Relaxed crystal structures

HfTi4B5 (I4/m), relaxed in r2SCAN:
{"group": "I4/m", "cell": {"a": 7.259, "c": 4.6}, "sites": [["Hf", "2a", 0, 0, 0], ["Ti", "8h", 0.1992, 0.398, 0], ["B", "8h", 0.1045, 0.6911, 0], ["B", "2b", 0, 0, 0.5]]}

HfTi4BN4 (I4/m), relaxed in r2SCAN:
{"group": "I4/m", "cell": {"a": 6.865, "c": 4.376}, "sites": [["Hf", "2a", 0, 0, 0], ["Ti", "8h", 0.1975, 0.4061, 0], ["N", "8h", 0.1021, 0.6937, 0], ["B", "2b", 0, 0, 0.5]]}
